Relaxed surfaces of Cs4ZnHg3Ga4Te12 (C2/c)

Miller indices refer to the conventional cell with roughly a = 12.3 Å, b = 12.3 Å, c = 24.4 Å, beta = 97.3°. A slab's termination, or an adsorbate's site, needn't be the most stable one. Unless it was free, the lattice is the bulk crystal's, which may come from another functional.

A (001) slab (8 Cs, 8 Ga, 6 Hg, 24 Te and 2 Zn atoms), relaxed in r2SCAN:
48
Lattice="8.7188 0 0 -0.016 8.7188 0 0 0 37.7165" pbc="T T F"
Te 8.701 7.769 8.14
Te 4.374 7.843 8.174
Cs 8.69 3.232 8.748
Cs 4.396 3.077 8.862
Ga 2.168 7.734 9.68
Ga 6.549 7.723 9.738
Te 2.196 5.424 10.933
Te 6.508 5.431 11.022
Te 2.102 1.166 11.196
Te 6.651 1.148 11.272
Hg 0.051 5.49 12.746
Hg 4.284 5.526 12.807
Zn 0.069 1.02 12.851
Hg 4.327 1.041 12.904
Te 8.64 3.177 14.405
Te 8.611 7.694 14.491
Te 4.419 3.315 14.605
Te 4.417 7.603 14.696
Ga 2.117 3.261 15.826
Ga 2.099 7.634 15.889
Cs 6.659 5.421 17.036
Cs 6.544 1.12 17.089
Te 2.1 1.106 17.44
Te 1.996 5.429 17.415
Te 6.707 3.289 20.302
Te 6.603 7.613 20.277
Cs 2.159 7.599 20.627
Cs 2.044 3.298 20.68
Ga 6.604 1.085 21.827
Ga 6.586 5.458 21.89
Te 4.286 1.115 23.021
Te 4.284 5.404 23.111
Te 0.092 1.025 23.226
Te 0.063 5.541 23.312
Hg 4.376 7.678 24.812
Hg 4.419 3.193 24.91
Zn 8.634 7.698 24.865
Hg 8.651 3.229 24.97
Te 2.052 7.571 26.444
Te 6.6 7.552 26.521
Te 2.195 3.288 26.694
Te 6.507 3.294 26.784
Ga 2.154 0.996 27.978
Ga 6.535 0.984 28.037
Cs 4.307 5.641 28.854
Cs 0.013 5.487 28.969
Te 4.329 0.876 29.543
Te 0.001 0.95 29.576

A (110) slab (16 Cs, 16 Ga, 12 Hg, 48 Te and 4 Zn atoms), relaxed in r2SCAN:
96
Lattice="8.7188 0 0 -2.2021 24.2823 0 0 0 33.1465" pbc="T T F"
Te 1.092 4.313 8.159
Te 5.422 4.389 8.199
Cs 5.663 10.806 8.6
Te 0.863 11.005 8.783
Hg 7.676 5.833 9.043
Hg 3.205 5.894 9.03
Te 3.251 16.823 9.003
Te -1.077 17.093 9.336
Ga 5.457 15.965 9.872
Cs -1.104 22.637 10.349
Cs 3.233 22.557 10.353
Te 7.616 1.446 10.504
Ga 1.08 3.007 10.461
Ga 5.461 3.053 10.469
Te 3.283 1.478 10.558
Te 3.304 8.12 10.58
Ga 0.966 9.424 10.73
Te 7.501 7.881 10.812
Cs 1.065 14.166 10.864
Te 5.466 13.77 11.331
Hg 3.25 18.008 11.541
Zn -1.158 18.196 11.708
Te 0.999 19.786 11.783
Te 5.477 19.848 11.795
Te 1.048 4.388 12.688
Te 5.533 4.415 12.706
Zn 7.68 6.014 12.701
Hg 3.272 6.179 12.661
Cs 5.38 10.325 13.172
Te 1.016 10.606 13.152
Te -0.998 16.408 13.643
Ga 5.5 15.031 13.691
Te 3.174 16.216 13.718
Ga 1.064 21.018 14.107
Ga 5.427 21.065 14.105
Te 3.229 22.626 14.215
Te -1.097 22.635 14.253
Cs 3.285 1.625 14.555
Cs 7.605 1.57 14.588
Te 7.53 7.417 14.944
Te 3.321 7.587 15.107
Ga 1.018 8.832 15.117
Cs 0.947 13.651 15.602
Te 5.586 13.303 15.707
Hg -1.165 17.867 16.008
Hg 3.305 17.871 15.959
Te 1.078 19.611 16.293
Te 5.421 19.68 16.311
Te 1.08 3.81 16.836
Te 5.423 3.879 16.854
Hg 7.666 5.623 17.139
Hg 3.196 5.62 17.187
Te 0.915 10.188 17.44
Cs 5.554 9.839 17.544
Ga 5.482 14.659 18.029
Te 3.18 15.904 18.04
Te -1.029 16.073 18.202
Cs -1.105 21.921 18.558
Cs 3.215 21.865 18.592
Te 3.271 0.864 18.931
Te 7.598 0.855 18.893
Ga 1.074 2.426 19.042
Ga 5.437 2.472 19.039
Te 3.327 7.274 19.428
Te 7.499 7.082 19.504
Ga 1.001 8.459 19.456
Te 5.485 12.884 19.995
Cs 1.12 13.165 19.975
Zn -1.179 17.476 20.446
Te 0.968 19.075 20.44
Hg 3.228 17.311 20.485
Te 5.453 19.102 20.458
Te 1.024 3.642 21.352
Te 5.502 3.704 21.364
Zn 7.658 5.294 21.439
Hg 3.251 5.482 21.605
Te 1.035 9.721 21.816
Cs 5.436 9.324 22.283
Te -1 15.609 22.335
Ga 5.534 14.066 22.417
Te 3.197 15.37 22.566
Te -1.115 22.044 22.643
Te 3.217 22.012 22.589
Ga 1.04 20.437 22.678
Ga 5.42 20.483 22.685
Cs 3.268 0.933 22.794
Cs 7.605 0.853 22.798
Ga 1.044 7.525 23.274
Te 7.577 6.397 23.81
Te 3.25 6.667 24.144
Hg 3.296 17.596 24.116
Hg -1.175 17.657 24.104
Te 5.638 12.485 24.364
Cs 0.838 12.684 24.547
Te 1.079 19.102 24.948
Te 5.408 19.178 24.987

A (11-1) slab (16 Cs, 16 Ga, 12 Hg, 48 Te and 4 Zn atoms), relaxed in r2SCAN with the first 48 atoms held:
96
Lattice="8.7188 0 0 -2.2181 25.0435 0 0 0 32.4428" pbc="T T F"
Ga 1.019 8.223 12.41
Te -1.008 15.885 12.504
Te 3.175 15.716 12.648
Te 3.341 7.061 12.699
Te 7.525 6.891 12.843
Ga 5.497 14.553 12.938
Te 5.408 19.89 13.84
Te 1.091 19.812 13.858
Ga 5.468 2.387 14.035
Ga 1.082 2.334 14.061
Te 1.002 10.302 14.111
Cs 5.443 9.981 14.214
Hg -1.165 18.113 14.207
Hg 3.312 18.057 14.188
Te 7.617 0.826 14.481
Te 3.291 0.888 14.557
Zn 7.689 5.818 15.24
Hg 3.23 5.87 15.242
Cs -1.093 22.78 15.243
Cs 0.938 14.013 15.38
Cs 3.209 22.744 15.385
Te 5.596 13.655 15.468
Te 1.005 4.26 15.834
Te 5.553 4.325 15.797
Ga 1.023 9.294 16.609
Te 3.171 16.915 16.795
Te 7.536 7.906 16.89
Te -1.035 17.137 16.876
Te 3.33 8.129 16.971
Ga 5.478 15.749 17.157
Te 5.495 20.783 17.932
Te 0.948 20.719 17.969
Te 0.904 11.388 18.299
Cs 3.292 2.299 18.382
Cs 5.563 11.031 18.386
Cs 7.593 2.263 18.523
Zn -1.189 19.225 18.526
Hg 3.271 19.173 18.524
Te 3.21 24.156 19.209
Te -1.116 24.217 19.286
Hg 7.666 6.93 19.559
Hg 3.189 6.987 19.578
Cs 1.057 15.062 19.552
Te 5.499 14.742 19.655
Ga 1.033 22.657 19.732
Ga 5.419 22.71 19.706
Te 1.093 5.154 19.926
Te 5.409 5.231 19.909
Te 3.227 14.765 8.171
Te 7.548 5.498 8.316
Te 3.26 5.575 8.293
Te -1.082 15.058 8.319
Ga 1.029 6.625 8.846
Ga 5.444 14.191 9.192
Te 0.971 18.531 9.518
Te 5.514 18.603 9.482
Cs 5.459 8.548 9.566
Te 0.954 9.026 9.913
Hg 3.278 16.956 10.008
Zn -1.159 17.037 10.084
Cs 1.065 25.018 10.507
Cs 5.405 25.022 10.507
Cs 1.059 12.894 10.715
Hg 3.238 4.819 10.981
Hg 7.648 4.759 11.002
Te 3.227 21.997 11.039
Te -1.105 22.031 11.116
Te 5.493 12.508 11.259
Ga 1.056 20.413 11.294
Ga 5.425 20.46 11.268
Te 1.106 2.966 11.534
Te 5.424 3.015 11.498
Ga 1.001 10.668 20.858
Te -1.018 18.02 20.896
Te 3.323 9.39 21.143
Te 3.183 17.863 21.11
Te 7.522 9.193 21.287
Ga 5.511 16.598 21.544
Hg -1.192 20.408 22.042
Hg 3.267 20.336 22.057
Ga 5.445 4.577 22.422
Te 1.066 22.061 22.37
Te 5.381 22.119 22.36
Ga 1.074 4.54 22.456
Te 0.951 12.596 22.501
Te 7.611 3.023 22.794
Cs 5.511 12.413 22.823
Te 3.268 3.082 22.916
Cs 5.411 0.104 22.97
Cs 1.108 0.09 23.065
Zn 7.668 7.531 23.189
Hg 3.214 7.655 23.212
Cs 0.899 15.981 23.951
Te 5.61 15.99 23.982
Te 0.99 6.414 24.316
Te 5.538 6.466 24.26

A (111) slab (16 Cs, 16 Ga, 12 Hg, 48 Te and 4 Zn atoms), relaxed in r2SCAN with the first 68 atoms held:
96
Lattice="8.7188 0 0 -2.1861 26.5352 0 0 0 35.6965" pbc="T T F"
Hg 7.682 7.248 12.395
Hg 3.205 7.28 12.446
Te 7.617 2.163 12.543
Te 3.291 2.162 12.641
Te 3.191 18.423 12.629
Te -0.992 18.646 12.625
Ga 1.082 3.595 13.175
Ga 5.468 3.652 13.188
Te 5.612 15.042 13.501
Cs 0.954 15.374 13.66
Cs 5.579 11.161 14.091
Te 0.92 11.494 14.25
Ga 1.065 22.883 14.563
Ga 5.451 22.941 14.576
Te 7.525 7.889 15.126
Te 3.341 8.112 15.122
Te 3.242 24.373 15.11
Te -1.084 24.372 15.208
Hg 3.328 19.256 15.305
Hg -1.149 19.287 15.356
Ga 1.019 9.194 15.636
Te 1.005 3.959 15.768
Te 5.553 4.032 15.78
Ga 5.494 15.588 16.136
Te 1.107 20.822 16.163
Te 5.424 20.893 16.199
Zn 7.689 5.54 16.298
Hg 3.23 5.578 16.332
Cs 3.292 0.826 16.493
Cs 7.593 0.708 16.579
Te 3.187 16.719 16.595
Te -1.019 16.839 16.799
Te 5.515 13.225 17.426
Cs 1.073 13.537 17.55
Cs 5.443 9.408 18.146
Te 1.002 9.721 18.27
Te 7.536 6.106 18.898
Te 3.33 6.227 19.101
Cs -1.077 22.237 19.117
Cs 3.225 22.119 19.204
Zn -1.173 17.406 19.399
Hg 3.287 17.367 19.364
Te 1.093 2.053 19.497
Te 5.409 2.124 19.533
Ga 1.023 7.357 19.561
Te 0.964 18.914 19.916
Te 5.511 18.987 19.929
Ga 5.497 13.751 20.061
Hg 7.666 3.658 20.341
Hg 3.189 3.69 20.392
Te 5.415 25.109 20.489
Te 3.175 14.833 20.575
Te -1.008 15.056 20.571
Te 1.089 25.108 20.586
Ga 1.066 0.005 21.12
Ga 5.452 0.062 21.134
Te 5.596 11.452 21.446
Cs 0.938 11.784 21.605
Cs 5.563 7.572 22.037
Te 0.904 7.904 22.196
Ga 1.049 19.293 22.508
Ga 5.435 19.351 22.522
Te 7.509 4.3 23.071
Te 3.325 4.522 23.067
Te 3.226 20.783 23.056
Te -1.1 20.782 23.153
Hg -1.165 15.698 23.301
Hg 3.312 15.666 23.25
Te 3.294 20.636 8.4
Te -1.09 20.772 8.775
Ga 5.474 19.454 8.932
Cs 1.068 17.681 9.286
Te 5.49 16.917 9.545
Hg 3.264 20.85 11.198
Te 1.107 5.729 11.418
Zn -1.141 20.976 11.384
Te 5.427 5.798 11.464
Cs 3.254 25.582 11.461
Cs -1.091 25.679 11.561
Te 1.007 22.478 11.967
Te 5.498 22.528 12.001
Ga 5.518 17.318 12.162
Ga 0.999 5.627 23.534
Te 1.019 0.418 23.695
Te 5.51 0.468 23.729
Cs 5.422 23.801 24.136
Te 1.09 17.148 24.232
Cs 1.077 23.899 24.236
Zn 7.657 1.97 24.313
Te 5.41 17.217 24.278
Hg 3.252 2.095 24.498
Te 1.027 6.028 26.152
Cs 5.449 5.265 26.41
Ga 1.043 3.491 26.764
Te 7.607 2.173 26.922
Te 3.222 2.31 27.296
